Relaxed structures: P-3m1 SiTe2(01-11) on Pnma TiSi(110)

4 cells of SiTe2(01-11) on 3 of TiSi(110), with [2-1-10] along [1-10]; the film is strained by −0.7% and −1.7% in the plane and +1.2% along its normal. The learned potential PET-MAD placed the film on the substrate, for up to three pairs of terminations. DFT then relaxed up to 6 Å on each side of the interface, with the rest of the substrate held and the rest of the film rigid, and the same atoms of each slab alone.

The interface (64 Si, 32 Te and 48 Ti atoms), relaxed in r2SCAN+rVV10:
144
Lattice="0 7.4433 0 -14.9643 0 0 0 0 38.4" pbc="T T F"
Si -13.129 0.611 7.189
Si -8.141 0.611 7.189
Si -3.152 0.611 7.189
Ti -10.615 0.014 7.806
Ti -5.627 0.014 7.806
Ti -0.639 0.014 7.806
Ti -14.362 2.746 8.306
Ti -9.374 2.746 8.306
Ti -4.386 2.746 8.306
Si -11.831 2.145 8.389
Si -6.843 2.145 8.389
Si -1.855 2.145 8.389
Si -14.331 5.261 8.66
Si -9.343 5.261 8.66
Si -4.355 5.261 8.66
Ti -11.873 4.509 9.318
Ti -6.884 4.509 9.318
Ti -1.896 4.509 9.318
Ti -13.111 7.362 9.717
Ti -8.123 7.362 9.717
Ti -3.135 7.362 9.717
Si -10.696 6.593 10.136
Si -5.708 6.593 10.136
Si -0.72 6.593 10.136
Si -13.149 2.371 10.441
Si -8.161 2.371 10.441
Si -3.172 2.371 10.441
Ti -10.604 1.622 10.814
Ti -5.616 1.622 10.814
Ti -0.628 1.622 10.814
Ti -14.319 4.509 11.256
Ti -9.331 4.509 11.256
Ti -4.343 4.509 11.256
Si -11.732 3.751 11.722
Si -6.744 3.751 11.722
Si -1.756 3.751 11.722
Si -14.239 6.955 11.989
Si -9.251 6.955 11.989
Si -4.263 6.955 11.989
Ti -11.835 6.202 12.409
Ti -6.847 6.202 12.409
Ti -1.859 6.202 12.409
Ti -13.11 1.627 12.861
Ti -8.121 1.627 12.861
Ti -3.133 1.627 12.861
Si -10.698 0.879 13.278
Si -5.71 0.879 13.278
Si -0.722 0.879 13.278
Si -13.192 4.101 13.557
Si -8.204 4.101 13.557
Si -3.216 4.101 13.557
Ti -10.616 3.353 13.974
Ti -5.627 3.353 13.974
Ti -0.639 3.353 13.974
Ti -14.334 6.232 14.444
Ti -9.343 6.231 14.443
Ti -4.351 6.231 14.46
Si -11.754 5.481 14.86
Si -6.772 5.481 14.851
Si -1.78 5.473 14.889
Si -14.238 1.262 15.13
Si -9.255 1.26 15.143
Si -4.27 1.254 15.169
Ti -11.825 0.502 15.563
Ti -6.848 0.493 15.581
Ti -1.847 0.493 15.577
Ti -13.101 3.405 16.018
Ti -8.112 3.397 16.029
Ti -3.142 3.412 16.034
Si -10.678 2.645 16.446
Si -0.702 2.654 16.414
Si -5.702 2.616 16.493
Si -13.182 5.899 16.703
Si -8.212 5.879 16.709
Si -3.206 5.889 16.761
Ti -10.629 5.138 17.144
Ti -5.622 5.106 17.08
Ti -0.639 5.111 17.191
Ti -14.367 0.527 17.568
Ti -9.351 0.538 17.622
Ti -4.336 0.546 17.683
Si -11.815 7.231 18.133
Si -6.788 7.151 18.064
Si -1.829 7.225 18.174
Si -14.254 2.969 18.323
Si -9.28 3.017 18.346
Si -4.269 3.007 18.387
Ti -1.833 2.301 18.617
Ti -11.826 2.272 18.694
Ti -6.836 2.181 18.799
Ti -13.195 5.183 19.102
Ti -3.213 5.219 19.234
Ti -8.205 5.265 19.182
Si -5.81 4.471 19.506
Si -10.73 4.409 19.61
Si -0.683 4.441 19.7
Si -14.935 0.522 20.062
Te -8.927 0.528 20.372
Te -4.926 0.594 20.534
Si -6.789 6.316 21.15
Te -12.675 1.8 21.303
Te -1.606 2.199 21.287
Si -6.873 2.866 21.269
Te -1.658 6.328 21.377
Si -13.938 4.024 21.536
Te -12.213 5.982 21.532
Te -9.108 4.297 21.687
Te -4.576 4.418 21.79
Te -7.253 6.276 23.739
Te -7.166 2.265 23.83
Te -14.749 4.168 23.982
Te -14.716 0.409 24.178
Si -5.362 4.214 24.629
Si -5.291 0.493 24.669
Si -12.914 2.238 24.698
Si -12.877 6.079 24.686
Te -10.905 0.49 24.768
Te -3.406 2.4 24.786
Te -10.979 4.184 24.798
Te -3.389 6.099 24.817
Te -5.818 0.47 27.251
Te -13.3 2.331 27.251
Te -5.818 4.191 27.251
Te -13.3 6.052 27.251
Si -11.421 0.43 27.514
Si -3.939 2.291 27.514
Si -11.421 4.152 27.514
Si -3.939 6.013 27.514
Te -1.837 0.602 27.666
Te -9.319 2.463 27.666
Te -1.837 4.324 27.666
Te -9.319 6.185 27.666
Si -1.903 1.21 30.131
Si -9.385 3.071 30.131
Si -1.903 4.931 30.131
Si -9.385 6.792 30.131
Te -4.325 1.857 30.271
Te -11.807 3.718 30.271
Te -4.325 5.578 30.271
Te -11.807 7.439 30.271
Te -8.118 1.216 31.248
Te -0.635 3.077 31.248
Te -8.118 4.938 31.248
Te -0.635 6.798 31.248

The strained slab of P-3m1 SiTe2(01-11) alone (16 Si and 32 Te atoms), relaxed in r2SCAN+rVV10:
48
Lattice="0 7.4433 0 -14.9643 0 0 0 0 24" pbc="T T F"
Te -1.156 1.656 6.749
Te -8.639 3.518 6.749
Te -1.157 5.378 6.748
Te -8.639 7.239 6.749
Te -4.989 0.96 7.841
Te -12.471 2.82 7.841
Te -4.988 4.681 7.841
Te -12.47 6.541 7.841
Si -7.372 1.66 7.865
Si -14.854 3.521 7.865
Si -7.372 5.381 7.865
Si -14.854 7.241 7.864
Te -0.058 0.338 10.345
Te -7.541 2.2 10.345
Te -0.059 4.06 10.345
Te -7.541 5.921 10.345
Si -5.503 0.403 10.499
Si -12.986 2.264 10.499
Si -5.504 4.124 10.499
Si -12.986 5.984 10.499
Te -11.089 0.418 10.816
Te -3.607 2.279 10.815
Te -11.088 4.139 10.816
Te -3.607 6 10.815
Te -5.961 0.348 13.237
Te -13.443 2.209 13.237
Te -5.961 4.07 13.237
Te -13.443 5.931 13.237
Si -11.564 0.309 13.5
Si -4.082 2.169 13.5
Si -11.564 4.03 13.5
Si -4.082 5.891 13.5
Te -1.979 0.481 13.651
Te -9.461 2.341 13.651
Te -1.979 4.202 13.651
Te -9.461 6.063 13.651
Si -2.046 1.088 16.117
Si -9.528 2.949 16.117
Si -2.046 4.81 16.117
Si -9.528 6.67 16.117
Te -4.467 1.735 16.256
Te -11.949 3.596 16.256
Te -4.467 5.457 16.256
Te -11.949 7.318 16.256
Te -8.26 1.094 17.233
Te -0.778 2.955 17.233
Te -8.26 4.816 17.233
Te -0.778 6.677 17.233

The interface (64 Si, 32 Te and 48 Ti atoms), relaxed in r2SCAN+rVV10:
144
Lattice="0 7.4433 0 -14.9643 0 0 0 0 38.4" pbc="T T F"
Ti -13.018 5.649 7.442
Ti -8.03 5.649 7.442
Ti -3.042 5.649 7.442
Si -10.524 4.837 7.514
Si -5.536 4.837 7.514
Si -0.548 4.837 7.514
Si -13.182 0.673 7.738
Si -8.194 0.673 7.738
Si -3.206 0.673 7.738
Ti -10.599 7.326 8.392
Ti -5.611 7.326 8.392
Ti -0.623 7.326 8.392
Ti -14.327 2.788 8.819
Ti -9.339 2.788 8.819
Ti -4.351 2.788 8.819
Si -11.782 2.088 8.989
Si -6.794 2.088 8.989
Si -1.806 2.088 8.989
Si -14.282 5.229 9.502
Si -9.294 5.229 9.502
Si -4.306 5.229 9.502
Ti -11.848 4.489 9.876
Ti -6.86 4.489 9.876
Ti -1.872 4.489 9.876
Ti -13.114 7.371 10.32
Ti -8.126 7.371 10.32
Ti -3.138 7.371 10.32
Si -10.722 6.614 10.784
Si -5.734 6.614 10.784
Si -0.746 6.614 10.784
Si -13.161 2.362 11.017
Si -8.173 2.362 11.017
Si -3.185 2.362 11.017
Ti -10.61 1.622 11.422
Ti -5.622 1.622 11.422
Ti -0.634 1.622 11.422
Ti -14.329 4.475 11.928
Ti -9.341 4.475 11.928
Ti -4.353 4.475 11.928
Si -11.75 3.738 12.325
Si -6.762 3.738 12.325
Si -1.774 3.738 12.325
Si -14.242 6.939 12.595
Si -9.254 6.939 12.595
Si -4.266 6.939 12.595
Ti -11.831 6.191 13.012
Ti -6.843 6.191 13.012
Ti -1.855 6.191 13.012
Ti -13.11 1.627 13.482
Ti -8.121 1.627 13.482
Ti -3.133 1.627 13.482
Si -10.69 0.887 13.895
Si -5.713 0.878 13.88
Si -0.703 0.885 13.883
Si -13.182 4.103 14.19
Si -8.21 4.105 14.19
Si -3.216 4.099 14.171
Ti -0.632 3.341 14.617
Ti -10.621 3.353 14.643
Ti -5.63 3.355 14.574
Ti -14.324 6.224 15.074
Ti -9.341 6.241 15.081
Ti -4.356 6.217 15.075
Si -11.754 5.483 15.523
Si -6.793 5.477 15.516
Si -1.787 5.468 15.462
Si -4.283 1.23 15.722
Si -14.246 1.225 15.772
Si -9.287 1.264 15.772
Ti -11.832 0.506 16.149
Ti -1.873 0.479 16.11
Ti -6.873 0.516 16.163
Ti -3.093 3.327 16.568
Ti -13.11 3.375 16.638
Ti -8.151 3.384 16.641
Si -5.695 2.627 16.98
Si -0.7 2.588 17.079
Si -10.714 2.623 17.165
Si -3.201 5.715 17.42
Si -13.137 5.804 17.445
Si -8.21 5.82 17.464
Ti -0.629 5.064 17.704
Ti -5.668 5.035 17.815
Ti -10.621 5.123 17.87
Ti -9.296 0.597 18.23
Ti -4.308 0.557 18.177
Ti -14.354 0.491 18.256
Si -1.784 7.155 18.542
Si -6.686 7.255 18.63
Si -11.765 7.317 18.666
Si -4.287 3.094 18.829
Si -14.266 3.26 18.9
Si -9.324 3.106 18.997
Ti -1.923 2.078 19.186
Ti -6.747 2.343 19.2
Ti -11.984 2.186 19.478
Si -4.466 5.64 19.919
Te -14.714 5.722 20.405
Te -6.845 4.66 20.644
Te -7.933 0.486 20.799
Te -10.536 5.647 20.838
Te -14.723 1.695 20.858
Te -3.392 0.349 21.055
Si -12.665 4.153 21.091
Te -2.977 3.853 21.217
Si -11.826 0.382 21.257
Si -5.228 2.329 21.279
Te -10.207 2.33 21.778
Te -13.016 0.271 23.596
Te -13.132 4.077 23.665
Te -5.782 2.29 23.834
Te -5.544 5.994 23.781
Te -1.999 2.227 24.329
Si -11.178 2.243 24.371
Si -3.835 0.339 24.5
Si -3.837 4.172 24.49
Si -11.185 5.937 24.465
Te -1.842 5.989 24.503
Te -9.248 0.383 24.611
Te -9.233 4.168 24.617
Te -4.185 0.416 27.045
Te -11.667 2.277 27.045
Te -4.185 4.138 27.045
Te -11.667 5.999 27.045
Si -9.788 0.376 27.307
Si -2.305 2.237 27.307
Si -9.788 4.098 27.307
Si -2.305 5.959 27.307
Te -0.203 0.549 27.459
Te -7.685 2.409 27.459
Te -0.203 4.27 27.459
Te -7.685 6.131 27.459
Si -0.27 1.156 29.924
Si -7.752 3.017 29.924
Si -0.27 4.878 29.924
Si -7.752 6.738 29.924
Te -2.691 1.803 30.064
Te -10.173 3.664 30.064
Te -2.691 5.525 30.064
Te -10.173 7.386 30.064
Te -6.484 1.162 31.041
Te -13.966 3.023 31.041
Te -6.484 4.884 31.041
Te -13.966 6.744 31.041
